Relaxed point defects in Ga2SiS (I-42d)

Each is one defect in a periodic cell, named by the atoms that it adds and removes. Nearby atoms may have rearranged, and its site needn't be the most stable one. Unless it was free, the lattice is the bulk crystal's, which may come from another functional.

Cu in place of one Ga atom (CuGa23S12Si12, charge -1, atomic moments summing to 0.5 μB), loosely relaxed in r2SCAN:
48
Lattice="2.7675 -8.3025 -5.6187 2.7675 8.3025 -5.6187 8.3025 -2.7675 5.6187" pbc="T T T"
Si 5.54 2.557 -8.598
Si 5.523 -2.747 -8.433
S 8.303 -0.007 -8.427
Ga 4.179 -4.096 -7.01
Ga 6.935 -1.432 -7.044
Ga 4.143 1.441 -7.05
S 5.553 -5.532 -5.638
Si 8.299 -2.758 -5.626
S 5.52 -0.012 -5.607
S 11.04 0.003 -5.622
Si 2.784 -8.094 -5.439
Ga 6.981 -4.171 -4.251
Cu 4.332 -6.91 -4.225
Ga 12.521 -4.091 -4.206
Ga 4.064 -1.395 -4.203
Ga 9.606 -1.371 -4.217
Ga 6.97 1.385 -4.226
Ga 4.077 4.185 -4.231
Si 8.281 -5.556 -2.817
S 5.519 -2.795 -2.832
S 11.006 -2.777 -2.785
Si 2.764 0.009 -2.785
Si 8.284 0.003 -2.805
S 5.533 2.793 -2.832
Ga 4.102 -4.327 -1.511
Ga 9.692 -9.76 -1.377
Ga 6.891 -6.903 -1.429
Ga 9.656 -4.241 -1.395
Ga 6.891 -1.338 -1.41
Ga 9.686 1.336 -1.415
Ga 4.148 1.365 -1.404
Ga 6.92 4.223 -1.41
Ga 1.364 -1.207 -1.278
Si 11.059 -5.553 0.004
Si 5.523 -5.548 -0.034
S 2.763 -2.772 -0.012
S 8.3 -2.768 0.001
Si 5.523 0.007 -0.008
Si 11.076 0.012 -0.016
S 8.318 2.786 -0.005
Ga 9.752 -6.956 1.424
Ga 6.846 -4.167 1.389
Ga 4.206 -1.374 1.426
Ga 9.763 -1.372 1.41
Ga 6.863 1.388 1.394
S 8.308 -5.51 2.839
Si 5.556 -2.774 2.808
S 8.306 0.012 2.801

Sn in place of one S atom (Ga24S11Si12Sn), relaxed in r2SCAN:
48
Lattice="2.7675 -8.3025 -5.6187 2.7675 8.3025 -5.6187 8.3025 -2.7675 5.6187" pbc="T T T"
Si 5.49 -2.838 -8.521
Ga 6.897 -1.436 -7.283
Ga 4.19 1.372 -7.278
Ga 4.137 -4.097 -7.023
S 5.553 -5.53 -5.656
Si 13.815 -2.751 -5.585
Si 8.187 -2.663 -5.627
S 11.048 -0.009 -5.635
Si 2.919 2.648 -5.609
S 5.555 5.53 -5.583
Sn 5.543 -0.001 -5.432
Ga 4.101 -6.869 -4.255
Ga 12.471 -4.161 -4.244
Ga 6.965 -4.141 -4.212
Ga 9.565 -1.313 -4.244
Ga 4.161 4.102 -4.228
Ga 4.055 -1.568 -4.095
Ga 7.046 1.531 -4.056
S 5.561 -8.265 -2.883
Si 2.787 -5.465 -2.869
S 10.987 -2.77 -2.916
Si 8.312 -5.535 -2.821
Si 2.76 -0.089 -2.759
S 5.533 -2.854 -2.719
Si 8.349 0.04 -2.747
S 5.554 2.852 -2.706
Ga 9.708 -9.734 -1.41
Ga 6.908 -6.832 -1.389
Ga 9.692 -4.203 -1.408
Ga 6.942 -1.333 -1.412
Ga 4.159 1.298 -1.419
Ga 9.782 1.289 -1.37
Ga 6.905 4.302 -1.371
Ga 4.156 -4.272 -1.327
Ga 1.364 -1.322 -1.327
Si 11.038 -5.556 -0.004
S 8.354 -2.741 0.003
Si 5.564 0 -0.023
S 8.306 2.771 -0.02
Si 5.594 -5.506 0.083
Ga 9.695 -6.904 1.357
Ga 6.911 -4.099 1.413
Ga 4.249 -1.367 1.388
Ga 9.817 -1.438 1.425
Ga 6.874 1.38 1.394
S 8.322 -5.527 2.837
Si 5.551 -2.737 2.819
S 8.339 -0.017 2.771

Sn in place of one S atom (Ga24S11Si12Sn, charge +2), relaxed in r2SCAN:
48
Lattice="2.7675 -8.3025 -5.6187 2.7675 8.3025 -5.6187 8.3025 -2.7675 5.6187" pbc="T T T"
Si 5.495 -2.835 -8.571
Ga 7.005 -1.49 -7.395
Ga 4.067 1.477 -7.366
Ga 4.198 -4.074 -7.024
Sn 5.539 -0.034 -5.658
S 5.567 -5.483 -5.608
Si 13.804 -2.741 -5.618
Si 2.887 -2.621 -5.648
Si 8.204 -2.631 -5.65
Si 2.835 2.598 -5.612
Si 8.181 2.659 -5.576
S 5.513 5.499 -5.604
Ga 4.105 -6.874 -4.289
Ga 12.466 -4.148 -4.278
Ga 9.63 -1.262 -4.32
Ga 4.12 4.056 -4.272
Ga 6.993 -4.092 -4.196
Ga 4.088 -1.436 -3.904
Ga 7.014 1.449 -3.871
S 10.971 -2.745 -2.961
S 5.576 -8.259 -2.933
Si 2.783 -5.458 -2.926
Si 8.309 -5.496 -2.788
S 11.053 2.742 -2.793
Si 8.258 5.553 -2.801
S 5.541 -2.838 -2.677
Si 8.354 -0.079 -2.722
Si 2.704 -0.021 -2.674
S 5.484 2.796 -2.7
Ga 9.707 -9.734 -1.452
Ga 6.891 -6.835 -1.411
Ga 4.081 -4.262 -1.351
Ga 9.696 -4.151 -1.402
Ga 9.72 1.311 -1.367
Ga 6.892 4.251 -1.377
Ga 1.318 -1.373 -1.323
Ga 6.945 -1.385 -1.329
Ga 4.123 1.315 -1.319
S 8.34 -8.24 -0.056
Si 5.568 -0.005 0.003
S 8.267 2.761 -0.014
S 8.271 -2.831 0.072
Ga 9.765 -6.803 1.333
Ga 4.223 -1.399 1.351
Ga 6.846 1.38 1.444
Ga 6.789 -4.213 1.467
Ga 9.732 -1.465 1.45
S 8.339 0.016 2.814

Sn in place of one S atom (Ga24S11Si12Sn, charge +4), relaxed in r2SCAN:
48
Lattice="2.7675 -8.3025 -5.6187 2.7675 8.3025 -5.6187 8.3025 -2.7675 5.6187" pbc="T T T"
Si 5.487 -2.797 -8.588
Ga 3.975 1.509 -7.454
Ga 7.004 -1.516 -7.326
Ga 4.218 -4.059 -7.039
S 5.588 -5.452 -5.618
Si 8.212 -2.663 -5.643
Si 2.871 -2.642 -5.646
Si 2.824 2.599 -5.625
Si 8.267 2.626 -5.561
S 5.559 5.466 -5.613
Sn 5.06 -0.013 -5.405
Ga 12.542 -4.171 -4.408
Ga 9.649 -1.299 -4.356
Ga 4.187 -6.896 -4.312
Ga 4.125 4.075 -4.275
Ga 6.988 -4.089 -4.185
Ga 7.05 1.464 -3.922
Ga 3.809 -1.706 -3.655
S 11.004 -2.781 -3.042
S 5.57 -8.266 -2.893
Si 2.838 -5.52 -2.918
Si 8.313 -5.497 -2.802
Si 8.297 -0.166 -2.778
S 11.061 2.684 -2.818
Si 2.68 0.151 -2.661
S 5.505 2.816 -2.739
S 5.507 -2.881 -2.621
Ga 9.751 -9.712 -1.516
Ga 6.931 -6.859 -1.424
Ga 9.676 -4.148 -1.42
Ga 1.385 -1.549 -1.402
Ga 9.637 1.273 -1.435
Ga 6.898 4.271 -1.413
Ga 4.119 -4.349 -1.301
Ga 6.914 -1.397 -1.308
Ga 4.199 1.392 -1.296
S 8.369 -8.295 -0.081
Si 0.11 0.066 -0.126
S 8.288 2.768 -0.074
Si 5.578 0.021 0.02
S 8.283 -2.816 0.066
Ga 9.748 -6.903 1.329
Ga 6.809 -4.195 1.431
Ga 4.232 -1.37 1.379
Ga 9.653 -1.406 1.406
Ga 6.877 1.44 1.411
Si 5.523 -2.751 2.801
S 8.341 0.073 2.785

Sn in place of one S atom (Ga24S11Si12Sn, charge +1, atomic moments summing to 0.6 μB), relaxed in r2SCAN:
48
Lattice="2.7675 -8.3025 -5.6187 2.7675 8.3025 -5.6187 8.3025 -2.7675 5.6187" pbc="T T T"
Si 5.486 -2.837 -8.551
Ga 6.929 -1.465 -7.324
Ga 4.114 1.409 -7.326
Ga 4.161 -4.087 -7.03
S 5.55 -5.507 -5.632
Si 2.791 -2.725 -5.637
Si 8.191 -2.654 -5.639
Si 13.804 -2.749 -5.603
Si 2.87 2.629 -5.617
Si 8.283 2.746 -5.554
S 5.533 5.522 -5.594
Sn 5.52 0.002 -5.527
Ga 4.1 -6.88 -4.269
Ga 12.454 -4.159 -4.267
Ga 9.588 -1.287 -4.286
Ga 4.139 4.084 -4.258
Ga 6.97 -4.118 -4.205
Ga 4.029 -1.521 -3.992
Ga 7.03 1.495 -3.977
S 5.555 -8.27 -2.897
Si 2.783 -5.473 -2.888
S 10.966 -2.76 -2.944
Si 8.302 -5.518 -2.805
S 11.07 2.759 -2.789
S 5.528 -2.84 -2.704
Si 2.723 -0.04 -2.716
Si 8.34 -0.019 -2.737
S 5.513 2.825 -2.712
Ga 9.701 -9.732 -1.43
Ga 6.892 -6.838 -1.399
Ga 9.686 -4.178 -1.407
Ga 6.937 -1.359 -1.367
Ga 4.136 1.317 -1.369
Ga 9.743 1.301 -1.376
Ga 6.89 4.274 -1.382
Ga 4.117 -4.261 -1.338
Ga 1.334 -1.355 -1.328
S 8.305 -8.278 -0.034
S 8.313 -2.784 0.038
Si 5.556 0.002 -0.009
S 8.282 2.765 -0.031
Ga 9.722 -6.872 1.353
Ga 6.858 -4.147 1.438
Ga 4.232 -1.379 1.377
Ga 9.763 -1.438 1.435
Ga 6.856 1.387 1.412
Si 5.521 -2.744 2.819
S 8.325 0.004 2.791

Sn in place of one S atom (Ga24S11Si12Sn, charge +3, atomic moments summing to 0.6 μB), relaxed in r2SCAN:
48
Lattice="2.7675 -8.3025 -5.6187 2.7675 8.3025 -5.6187 8.3025 -2.7675 5.6187" pbc="T T T"
Si 5.486 -2.823 -8.569
Ga 7.002 -1.508 -7.365
Ga 4.016 1.483 -7.387
Ga 4.199 -4.083 -7.031
S 5.574 -5.48 -5.61
Si 2.855 -2.672 -5.643
Si 8.203 -2.639 -5.636
Sn 5.435 0.003 -5.572
Si 2.825 2.604 -5.612
Si 8.221 2.653 -5.564
S 5.532 5.486 -5.61
Ga 4.134 -6.888 -4.298
Ga 12.483 -4.165 -4.323
Ga 9.632 -1.274 -4.323
Ga 4.122 4.067 -4.271
Ga 6.985 -4.095 -4.19
Ga 7.045 1.476 -3.871
Ga 3.981 -1.55 -3.849
S 10.979 -2.767 -2.985
S 5.568 -8.264 -2.912
Si 2.804 -5.497 -2.912
Si 8.306 -5.502 -2.794
S 11.06 2.714 -2.793
Si 8.269 5.558 -2.807
S 5.519 -2.857 -2.659
Si 8.334 -0.11 -2.73
Si 2.702 0.045 -2.677
S 5.491 2.81 -2.708
Ga 9.724 -9.723 -1.478
Ga 6.902 -6.846 -1.414
Ga 9.685 -4.165 -1.405
Ga 1.346 -1.442 -1.351
Ga 9.685 1.303 -1.377
Ga 6.893 4.266 -1.391
Ga 4.097 -4.299 -1.33
Ga 6.928 -1.395 -1.319
Ga 4.153 1.343 -1.312
S 8.343 -8.272 -0.062
Si 5.569 0.003 0.008
S 8.267 2.767 -0.034
S 8.276 -2.829 0.07
Ga 9.738 -6.868 1.34
Ga 4.221 -1.384 1.361
Ga 9.701 -1.447 1.431
Ga 6.853 1.399 1.43
Ga 6.809 -4.203 1.465
S 8.338 0.033 2.793
Si 8.313 -2.727 5.577

Sn in place of one S atom (Ga64S31Si32Sn, charge -2), relaxed in r2SCAN:
128
Lattice="11.0701 11.0701 0 -11.0701 11.0701 0 0 11.0701 11.2375" pbc="T T T"
S -2.763 2.775 0.001
Si -5.537 5.542 0.003
Si 5.532 5.534 0.002
S -2.772 8.305 0
Si -5.556 11.079 0.016
Si 5.555 11.07 0.021
S -8.314 13.832 0.011
S 2.776 13.835 0.003
S -2.765 19.361 0.004
S 2.765 19.364 0.002
Si -0.006 22.142 0.023
Ga -1.297 4.189 1.385
Ga -4.209 6.926 1.406
Ga 1.33 6.926 1.406
Ga -6.857 9.697 1.41
Ga -1.319 9.691 1.393
Ga 4.213 9.682 1.405
Ga -4.217 12.46 1.405
Ga 1.318 12.456 1.395
Ga 6.858 12.458 1.409
Ga -6.864 15.222 1.404
Ga -1.332 15.217 1.401
Ga 4.207 15.225 1.409
Ga -4.212 17.982 1.406
Ga 1.296 17.963 1.384
Ga -1.305 20.74 1.442
Ga -9.777 12.463 1.452
S -2.773 5.539 2.809
S 2.752 5.52 2.808
Si -0.003 8.31 2.808
Si 5.529 8.295 2.809
S 8.236 11.042 2.759
S -8.257 11.07 2.769
S -2.767 11.067 2.811
S 2.765 11.069 2.809
Si -5.541 13.84 2.81
Si -0.001 13.839 2.807
Si 5.535 13.85 2.811
Si 11.001 13.864 2.819
S -2.766 16.599 2.808
S 2.762 16.597 2.809
Si 0.057 19.35 2.818
Si 5.531 19.37 2.81
Ga -1.387 6.983 4.215
Ga -4.157 9.626 4.217
Ga 1.385 9.627 4.212
Ga -6.932 12.527 4.223
Ga -1.388 12.522 4.213
Ga 4.155 12.52 4.216
Ga -9.7 15.115 4.239
Ga -4.15 15.161 4.204
Ga 1.382 15.162 4.215
Ga 6.887 15.193 4.238
Ga -6.934 18.044 4.201
Ga 4.171 18.029 4.232
Ga -1.383 18.091 4.232
Ga -4.153 20.679 4.221
Ga 1.452 20.699 4.178
Ga -1.476 23.573 4.161
S -0.002 5.542 5.626
Si -2.768 8.308 5.623
Si 2.767 8.306 5.618
S -5.528 11.068 5.619
S 0 11.067 5.619
S 5.524 11.06 5.613
Si -2.769 13.844 5.621
Si 2.768 13.842 5.621
Si 8.284 13.875 5.574
S -5.537 16.604 5.59
S 0.004 16.593 5.623
S 5.534 16.607 5.648
Si 2.783 19.343 5.582
Sn -0.009 22.149 5.618
Si -8.271 13.858 5.668
Si -2.804 19.357 5.661
Ga -1.446 9.688 7.03
Ga -4.093 12.456 7.024
Ga 1.445 12.459 7.027
Ga -1.446 15.229 7.025
Ga 4.098 15.211 7.038
Ga -6.951 15.251 7.005
Ga -9.624 17.987 7.025
Ga -4.121 17.965 7.006
Ga 1.457 17.993 7.022
Ga 6.977 17.997 7.037
Ga -6.982 20.758 7.027
Ga 4.048 20.765 7.012
Ga -4.047 23.516 7.001
Ga -1.456 26.286 7.016
Ga -1.436 20.673 7.07
Ga 1.432 23.601 7.073
Si -2.768 11.076 8.432
Si 2.761 11.073 8.433
S -0.005 13.831 8.432
Si -8.296 16.607 8.431
Si -2.778 16.61 8.429
Si 2.771 16.601 8.431
Si 8.298 16.604 8.429
S -5.543 19.372 8.431
S 5.531 19.374 8.439
Si -2.786 22.083 8.418
Si 2.796 22.21 8.427
S -5.528 24.893 8.432
S 5.539 24.906 8.434
S -0.003 30.44 8.431
S 0.015 19.314 8.481
S -0.015 24.96 8.476
Ga -1.385 12.391 9.848
Ga -4.153 15.284 9.835
Ga 1.387 15.285 9.84
Ga -6.921 17.937 9.833
Ga -1.382 17.927 9.83
Ga 4.154 17.928 9.835
Ga -9.69 20.827 9.849
Ga 1.4 20.844 9.796
Ga 6.922 20.814 9.838
Ga -1.393 23.439 9.796
Ga -6.925 23.473 9.837
Ga -4.156 26.351 9.835
Ga 1.378 26.356 9.831
Ga -1.391 28.994 9.834
Ga -4.181 20.852 9.853
Ga 4.182 23.444 9.862
Si 0.005 16.632 11.224
S 2.773 19.373 11.234
Si 0.004 22.143 11.221
S -2.77 24.894 11.232
Si -0.006 27.659 11.223

Sn in place of one S atom (Ga64S31Si32Sn, charge -1, atomic moments summing to 0.6 μB), relaxed in r2SCAN:
128
Lattice="11.0701 11.0701 0 -11.0701 11.0701 0 0 11.0701 11.2375" pbc="T T T"
S -2.775 8.289 0.015
Si -5.559 11.074 0.022
Si -0.001 11.068 -0.001
Si 5.538 11.057 0.008
S -2.776 13.822 0.002
S 2.779 13.831 0.011
S 8.308 13.832 0.008
Si 5.532 16.606 0.013
S 2.767 19.359 0.004
Si -0.002 22.133 0.005
Ga -1.312 4.175 1.391
Ga -4.212 6.915 1.418
Ga 1.327 6.923 1.409
Ga -6.859 9.687 1.411
Ga -1.327 9.683 1.404
Ga 4.207 9.677 1.409
Ga -9.749 12.45 1.408
Ga -4.22 12.454 1.412
Ga 1.321 12.452 1.404
Ga 6.854 12.455 1.401
Ga -6.859 15.222 1.401
Ga -1.334 15.214 1.405
Ga 4.215 15.22 1.42
Ga -4.214 17.978 1.403
Ga 1.309 17.956 1.383
Ga -1.301 20.724 1.414
Si 0 2.797 2.792
S 2.765 5.529 2.805
Si -0.004 8.304 2.813
S 8.268 11.038 2.764
S -8.262 11.071 2.765
S -2.77 11.065 2.817
S 2.765 11.061 2.815
Si -5.547 13.838 2.813
Si -0.001 13.838 2.81
Si 5.54 13.833 2.819
S -2.772 16.597 2.809
S 2.765 16.589 2.809
S 8.304 16.586 2.821
Si 0.034 19.326 2.799
Si -5.532 19.37 2.808
Si 5.526 19.364 2.817
Ga 1.414 20.712 4.119
Ga -1.461 23.627 4.093
Ga -1.387 6.979 4.219
Ga -4.159 9.623 4.215
Ga 1.383 9.621 4.218
Ga -6.931 12.522 4.229
Ga -1.387 12.519 4.217
Ga 4.15 12.512 4.221
Ga -9.678 15.145 4.236
Ga -4.152 15.157 4.207
Ga 1.383 15.159 4.217
Ga 6.912 15.158 4.239
Ga -6.924 18.049 4.204
Ga 4.152 18.035 4.23
Ga -1.391 18.074 4.235
Ga -4.149 20.674 4.234
S -0.002 11.062 5.622
Si -2.771 13.841 5.623
Si 2.767 13.839 5.623
S -5.532 16.605 5.596
S 0 16.587 5.625
S 5.54 16.596 5.636
Si -8.3 19.37 5.621
Si 2.742 19.36 5.575
Si 8.299 19.375 5.622
S -5.544 22.124 5.617
S 5.537 22.134 5.62
Si -2.765 24.896 5.613
S 0 27.674 5.625
Si -8.257 13.882 5.662
Si -2.805 19.345 5.668
Sn 0.038 22.145 5.693
Ga -1.447 9.684 7.029
Ga -4.098 12.456 7.024
Ga 1.443 12.453 7.026
Ga -1.449 15.223 7.03
Ga 4.099 15.212 7.032
Ga -6.938 15.262 7.018
Ga -9.619 17.983 7.028
Ga -4.122 17.958 7.021
Ga 1.444 17.988 7.018
Ga 6.969 17.995 7.029
Ga -6.981 20.749 7.031
Ga 4.04 20.767 6.996
Ga -4.064 23.484 7.026
Ga -1.453 26.291 7.019
Ga -1.454 20.653 7.099
Ga 1.441 23.705 7.117
Si -2.773 11.074 8.427
Si 2.763 11.068 8.429
S -0.005 13.827 8.433
Si -2.779 16.6 8.437
Si 2.769 16.603 8.424
Si 8.289 16.605 8.424
S -5.545 19.363 8.439
S 5.513 19.379 8.42
Si -2.793 22.07 8.447
Si 2.769 22.192 8.42
S -5.527 24.888 8.426
S 5.536 24.903 8.441
Si 2.774 27.674 8.437
S -0.004 30.43 8.427
S 0.001 19.302 8.488
S -0.026 24.981 8.507
Ga -1.385 12.387 9.839
Ga -4.155 15.281 9.845
Ga 1.385 15.284 9.832
Ga -6.919 17.93 9.839
Ga -1.392 17.911 9.849
Ga 4.148 17.928 9.829
Ga -9.686 20.813 9.838
Ga 1.385 20.83 9.813
Ga 6.917 20.81 9.827
Ga -1.402 23.434 9.818
Ga -6.92 23.462 9.832
Ga -4.155 26.346 9.834
Ga -1.393 28.99 9.828
Ga -4.186 20.83 9.873
Ga 4.165 23.461 9.854
Ga 1.386 26.371 9.855
S 2.766 13.833 11.232
Si 0.008 16.616 11.236
Si 5.532 16.605 11.231
S 2.769 19.37 11.234
Si -0.013 27.665 11.231
S -2.772 30.431 11.233

Mn in place of one Ga atom (Ga23MnS12Si12, charge +4, atomic moments summing to 2.7 μB), relaxed in r2SCAN:
48
Lattice="2.7675 -8.3025 -5.6187 2.7675 8.3025 -5.6187 8.3025 -2.7675 5.6187" pbc="T T T"
Si 5.57 -2.762 -8.464
Si 5.513 2.7 -8.512
S 8.292 -0.095 -8.348
Ga 4.099 -4.083 -7.117
Ga 4.128 1.329 -7.063
Ga 6.845 -1.457 -6.976
S 5.496 -5.493 -5.677
Si 2.823 2.814 -5.678
Si 2.768 -2.808 -5.619
Si 8.268 -2.834 -5.597
S 5.51 -0.014 -5.603
S 11.026 0.004 -5.561
Si 2.811 -8.189 -5.508
Ga 4.148 4.169 -4.265
Mn 4.407 -6.899 -4.159
Ga 6.902 -4.161 -4.198
Ga 12.444 -4.107 -4.191
Ga 4.06 -1.414 -4.211
Ga 9.571 -1.421 -4.2
Ga 6.957 1.394 -4.241
Si 8.271 -5.58 -2.815
S 5.506 -2.78 -2.788
S 10.994 -2.818 -2.775
Si 2.764 0.02 -2.817
Si 8.259 0.03 -2.789
S 5.547 2.802 -2.839
Ga 4.14 -4.243 -1.453
Ga 4.169 1.364 -1.488
Ga 9.669 -9.675 -1.376
Ga 6.924 -6.91 -1.39
Ga 9.591 -4.243 -1.372
Ga 6.925 -1.373 -1.41
Ga 9.688 1.362 -1.438
Ga 6.923 4.214 -1.435
Ga 1.445 -1.275 -1.329
Si 5.532 -5.531 -0.003
S 2.814 -2.762 -0.01
S 8.291 -2.767 0.023
Si 5.544 0.058 -0.027
S 8.33 2.798 -0.002
Ga 9.784 -1.365 1.341
Ga 9.661 -6.885 1.41
Ga 6.891 -4.172 1.401
Ga 4.246 -1.37 1.379
Ga 6.912 1.396 1.374
Si 5.574 -2.764 2.825
S 8.306 0.004 2.772
S 8.33 -5.479 2.867

Mn in place of one Ga atom (Ga23MnS12Si12, charge +2, atomic moments summing to 3.8 μB), loosely relaxed in r2SCAN:
48
Lattice="2.7675 -8.3025 -5.6187 2.7675 8.3025 -5.6187 8.3025 -2.7675 5.6187" pbc="T T T"
Si 5.526 -2.761 -8.456
Si 5.492 2.633 -8.509
S 8.297 -0.113 -8.334
Ga 4.098 -4.061 -7.104
Ga 6.863 -1.516 -6.966
Ga 4.141 1.369 -7.026
S 5.516 -5.469 -5.719
Si 8.305 -2.813 -5.576
S 5.527 -0.025 -5.598
S 11.043 -0.003 -5.58
Si 2.786 2.784 -5.637
Si 2.773 -8.146 -5.502
Mn 4.455 -6.904 -4.174
Ga 6.921 -4.162 -4.208
Ga 12.51 -4.09 -4.201
Ga 4.048 -1.397 -4.229
Ga 9.606 -1.404 -4.19
Ga 6.971 1.39 -4.232
Ga 4.109 4.165 -4.243
Si 8.269 -5.566 -2.816
S 5.488 -2.779 -2.82
S 11.02 -2.791 -2.778
Si 2.752 0.019 -2.816
Si 8.282 0.015 -2.791
S 5.554 2.806 -2.83
Ga 4.13 -4.281 -1.477
Ga 4.163 1.366 -1.483
Ga 9.687 -9.673 -1.388
Ga 6.93 -6.909 -1.388
Ga 9.616 -4.219 -1.405
Ga 6.901 -1.348 -1.419
Ga 9.699 1.351 -1.428
Ga 6.946 4.22 -1.408
Ga 1.407 -1.245 -1.324
Si 5.536 -5.54 -0.015
Si 11.037 -5.542 -0.017
S 2.785 -2.775 -0.012
S 8.277 -2.763 0.006
Si 5.515 0.033 -0.027
S 8.335 2.788 0.007
Ga 9.74 -6.918 1.402
Ga 6.874 -4.175 1.401
Ga 4.236 -1.388 1.387
Ga 9.737 -1.367 1.371
Ga 6.867 1.403 1.358
Si 5.583 -2.763 2.83
S 8.277 0.021 2.775
S 8.336 -5.493 2.855

Mn in place of one Ga atom (Ga23MnS12Si12, atomic moments summing to 3.8 μB), loosely relaxed in r2SCAN:
48
Lattice="2.7675 -8.3025 -5.6187 2.7675 8.3025 -5.6187 8.3025 -2.7675 5.6187" pbc="T T T"
Si 5.494 0.192 -11.081
Si 5.484 2.57 -8.563
Si 5.522 -2.751 -8.453
S 8.354 -0.09 -8.356
Ga 4.128 -4.068 -7.064
Ga 6.894 -1.479 -6.997
Ga 4.115 1.401 -7.021
S 5.588 -5.47 -5.713
Si 8.3 -2.773 -5.603
S 5.52 -0.02 -5.603
S 11.039 -0.006 -5.595
Mn 4.435 -6.916 -4.21
Ga 6.987 -4.155 -4.205
Ga 12.49 -4.104 -4.191
Ga 4.06 -1.397 -4.209
Ga 9.595 -1.376 -4.195
Ga 6.971 1.386 -4.227
Ga 4.082 4.178 -4.241
Si 8.28 -5.567 -2.803
S 5.514 -2.782 -2.827
S 11 -2.784 -2.783
Si 2.764 0.021 -2.807
Si 8.283 0.015 -2.8
S 5.544 2.807 -2.846
Ga 4.137 -4.32 -1.509
Ga 4.185 1.364 -1.461
Ga 9.673 -9.719 -1.403
Ga 6.926 -6.903 -1.384
Ga 9.638 -4.23 -1.389
Ga 6.897 -1.328 -1.405
Ga 9.684 1.344 -1.41
Ga 6.916 4.226 -1.404
Ga 1.384 -1.2 -1.298
Si 5.534 -5.547 -0.022
Si 11.05 -5.542 -0.006
S 2.761 -2.784 -0.038
S 8.292 -2.761 0
Si 5.519 0.021 -0.023
Si 11.07 0.015 -0.016
S 8.309 2.79 -0.001
Ga 9.747 -6.937 1.411
Ga 6.864 -4.164 1.395
Ga 4.24 -1.415 1.383
Ga 9.749 -1.372 1.395
Ga 6.852 1.396 1.388
Si 5.564 -2.785 2.812
S 8.291 0.015 2.782
S 8.314 -5.498 2.859

Mn in place of one Ga atom (Ga23MnS12Si12, charge -2, atomic moments summing to 3.8 μB), relaxed in r2SCAN:
48
Lattice="2.7675 -8.3025 -5.6187 2.7675 8.3025 -5.6187 8.3025 -2.7675 5.6187" pbc="T T T"
Si 5.501 -2.713 -8.466
S 8.352 -0.072 -8.325
Ga 4.133 -4.044 -7.06
Ga 4.148 1.512 -7.068
Ga 6.897 -1.469 -6.997
S 5.603 -5.438 -5.736
Si 8.31 -2.77 -5.605
S 5.508 0.005 -5.612
S 11.077 -0.022 -5.618
Si 2.839 -8.116 -5.471
Ga 12.517 -4.062 -4.278
Mn 4.495 -6.896 -4.209
Ga 6.993 -4.151 -4.215
Ga 4.058 -1.391 -4.202
Ga 9.624 -1.365 -4.224
Ga 6.989 1.383 -4.239
Ga 4.082 4.212 -4.233
Si 2.827 -5.703 -2.96
Si 8.283 -5.564 -2.798
S 5.519 -2.786 -2.832
S 11.018 -2.756 -2.794
Si 2.74 -0.02 -2.767
Si 8.281 -0.011 -2.808
S 5.536 2.783 -2.846
S 11.022 2.764 -2.839
Ga 4.044 -4.31 -1.487
Ga 9.707 -9.815 -1.365
Ga 6.904 -6.911 -1.387
Ga 9.673 -4.23 -1.395
Ga 6.88 -1.334 -1.408
Ga 4.137 1.347 -1.418
Ga 9.68 1.329 -1.432
Ga 6.918 4.22 -1.419
Ga 1.298 -1.239 -1.284
Si 5.51 -5.539 -0.061
Si 11.037 -5.568 0.027
S 8.293 -2.769 -0.002
S 2.76 -2.726 0.031
Si 5.499 -0.005 0.006
Si 11.064 0.023 -0.002
S 8.287 2.756 -0.023
Ga 6.823 -4.185 1.386
Ga 4.196 -1.397 1.444
Ga 9.77 -1.38 1.417
Ga 6.852 1.378 1.391
Ga 9.742 -6.982 1.472
Si 5.557 -2.777 2.801
S 8.289 -0.001 2.795

Mn in place of one Ga atom (Ga23MnS12Si12, charge -4, atomic moments summing to 2.9 μB), loosely relaxed in r2SCAN:
48
Lattice="2.7675 -8.3025 -5.6187 2.7675 8.3025 -5.6187 8.3025 -2.7675 5.6187" pbc="T T T"
Si 5.496 -2.708 -8.457
S 8.348 -0.041 -8.339
Ga 4.145 -4.041 -7.038
Ga 6.905 -1.459 -7.001
Ga 4.181 1.517 -7.044
S 5.596 -5.464 -5.721
Si 8.313 -2.77 -5.618
S 5.507 0.004 -5.603
S 11.081 -0.043 -5.636
Si 2.805 -8.108 -5.462
Ga 12.505 -4.061 -4.253
Mn 4.452 -6.896 -4.229
Ga 7.003 -4.152 -4.22
Ga 4.052 -1.402 -4.187
Ga 9.618 -1.365 -4.223
Ga 6.993 1.404 -4.235
Ga 4.073 4.227 -4.228
Si 2.809 -5.702 -2.977
S 11.009 2.732 -2.858
S 5.547 2.809 -2.859
Si 8.285 -5.562 -2.815
S 5.527 -2.807 -2.83
S 11.029 -2.757 -2.778
Si 2.733 -0.014 -2.782
Si 8.251 -0.022 -2.826
Ga 4.058 -4.337 -1.502
Ga 9.716 -9.816 -1.391
Ga 6.911 -6.889 -1.394
Ga 9.682 -4.255 -1.389
Ga 6.88 -1.333 -1.397
Ga 4.135 1.335 -1.424
Ga 9.666 1.291 -1.442
Ga 6.94 4.23 -1.411
Ga 1.354 -1.171 -1.219
Si 5.508 -5.542 -0.067
Si 11.034 -5.581 0.029
S 8.292 -2.778 -0.002
Si 5.492 -0.01 -0.002
Si 11.073 0.025 -0.012
S 8.285 2.741 -0.019
S 2.751 -2.687 0.056
Ga 6.82 -4.204 1.385
Ga 9.785 -1.369 1.41
Ga 6.841 1.376 1.387
Ga 9.715 -6.977 1.468
Ga 4.204 -1.377 1.461
Si 5.562 -2.79 2.79
S 8.302 -0.007 2.79
